Relaxed structures: Cmcm CaSO4(100) on I4/mmm Bi2O2Te(101)

2 cells of CaSO4(100) on 3 of Bi2O2Te(101), with [01-1] along [1-3-1]; the film is strained by −3.4% and −4.6% in the plane and +1.6% along its normal. The learned potential PET-MAD placed the film on the substrate, for up to three pairs of terminations. DFT then relaxed up to 6 Å on each side of the interface, with the rest of the substrate held and the rest of the film rigid, and the same atoms of each slab alone.

The strained slab of Cmcm CaSO4(100) alone (24 Ca, 96 O and 24 S atoms), relaxed in r2SCAN+rVV10:
144
Lattice="-5.9695 -6.6526 0 5.9695 -6.6526 0 0 0 33.6" pbc="T T F"
O -1.063 -10.563 6.777
O -0.808 -7.238 6.778
O 5.161 -7.238 6.779
O -1.063 -3.91 6.777
O 0.817 -11.72 7.819
O 0.816 -9.409 7.823
O -2.687 -8.394 7.823
O 3.282 -8.394 7.823
O -2.687 -6.083 7.824
O 3.282 -6.083 7.825
O 0.817 -5.067 7.819
O 0.816 -2.757 7.823
S -0.112 -10.565 7.868
S -1.76 -7.239 7.87
S 4.21 -7.239 7.871
S -0.112 -3.912 7.868
Ca -4.782 -7.238 8.082
Ca 1.187 -7.238 8.082
Ca -3.059 -3.912 8.081
Ca 2.911 -3.912 8.081
O -0.855 -10.567 9.16
O -1.016 -7.24 9.162
O 4.954 -7.24 9.162
O -0.855 -3.916 9.16
O 2.008 -10.572 10.309
O -3.88 -7.244 10.309
O 2.09 -7.244 10.309
O 2.008 -3.919 10.308
O 0.332 -12.732 11.493
Ca -0.128 -10.572 11.473
O -2.204 -9.406 11.489
O 0.332 -8.412 11.489
S -4.743 -7.246 11.505
Ca -1.744 -7.245 11.474
S 1.226 -7.246 11.505
Ca 4.225 -7.245 11.474
O 0.332 -6.079 11.492
O -2.204 -5.085 11.489
O 3.766 -5.085 11.489
S -3.098 -3.92 11.504
Ca -0.128 -3.919 11.473
S 2.871 -3.92 11.504
O -2.204 -2.753 11.489
O 0.332 -1.759 11.489
O 2.03 -10.573 12.706
O -3.901 -7.247 12.707
O 2.068 -7.247 12.707
O 2.03 -3.92 12.706
O -0.956 -10.575 13.839
O -0.917 -7.246 13.837
O 5.053 -7.246 13.837
O -0.956 -3.922 13.839
O 0.778 -11.748 15.035
S -0.107 -10.575 15.037
O 0.777 -9.4 15.04
O -2.652 -8.422 15.038
O 3.318 -8.422 15.038
Ca -4.738 -7.248 15.034
S -1.766 -7.247 15.036
Ca 1.231 -7.248 15.034
S 4.204 -7.247 15.036
O -2.652 -6.075 15.03
O 3.317 -6.075 15.03
O 0.778 -5.095 15.035
Ca -3.104 -3.921 15.037
S -0.107 -3.922 15.037
Ca 2.865 -3.921 15.037
O 0.777 -2.748 15.04
O -0.955 -10.573 16.233
O -0.916 -7.247 16.234
O 5.053 -7.247 16.234
O -0.955 -3.92 16.233
O 2.029 -10.575 17.367
O -3.901 -7.246 17.364
O 2.068 -7.246 17.364
O 2.029 -3.922 17.367
O 0.332 -12.727 18.558
Ca -0.12 -10.574 18.564
O -2.208 -9.4 18.567
O 0.333 -8.422 18.565
S -4.751 -7.247 18.563
Ca -1.754 -7.248 18.561
S 1.219 -7.247 18.563
Ca 4.216 -7.248 18.561
O 0.332 -6.075 18.558
O -2.206 -5.095 18.562
O 3.763 -5.095 18.562
S -3.092 -3.922 18.564
Ca -0.12 -3.921 18.564
S 2.878 -3.922 18.564
O -2.208 -2.748 18.567
O 0.333 -1.769 18.565
O 2.03 -10.573 19.76
O -3.901 -7.247 19.761
O 2.068 -7.247 19.761
O 2.03 -3.92 19.76
O -0.956 -10.575 20.894
O -0.917 -7.246 20.892
O 5.053 -7.246 20.892
O -0.956 -3.922 20.894
O 0.774 -11.738 22.115
S -0.12 -10.572 22.098
O 0.771 -9.404 22.117
O -2.644 -8.411 22.117
O 3.325 -8.411 22.117
Ca -4.723 -7.245 22.122
S -1.752 -7.244 22.095
Ca 1.247 -7.245 22.122
S 4.217 -7.244 22.095
O -2.647 -6.077 22.111
O 3.323 -6.077 22.111
O 0.774 -5.086 22.115
Ca -3.12 -3.918 22.128
S -0.12 -3.92 22.098
Ca 2.849 -3.918 22.128
O 0.771 -2.752 22.117
O -0.986 -10.575 23.29
O -0.885 -7.242 23.287
O 5.084 -7.242 23.287
O -0.986 -3.923 23.29
O 2.129 -10.569 24.447
O -3.998 -7.241 24.44
O 1.972 -7.241 24.44
O 2.129 -3.916 24.447
Ca -0.078 -10.564 25.508
Ca -1.796 -7.237 25.506
Ca 4.173 -7.237 25.506
Ca -0.078 -3.912 25.508
S -4.739 -7.239 25.733
S 1.231 -7.239 25.733
S -3.103 -3.912 25.743
S 2.866 -3.911 25.743
O 0.304 -12.736 25.782
O -2.175 -9.409 25.79
O 0.303 -8.393 25.785
O 0.304 -6.083 25.782
O -2.174 -5.066 25.797
O 3.796 -5.066 25.797
O -2.175 -2.756 25.79
O 0.303 -1.741 25.785
O 1.909 -10.562 26.829
O -3.782 -7.236 26.821
O 2.187 -7.236 26.821
O 1.909 -3.909 26.829
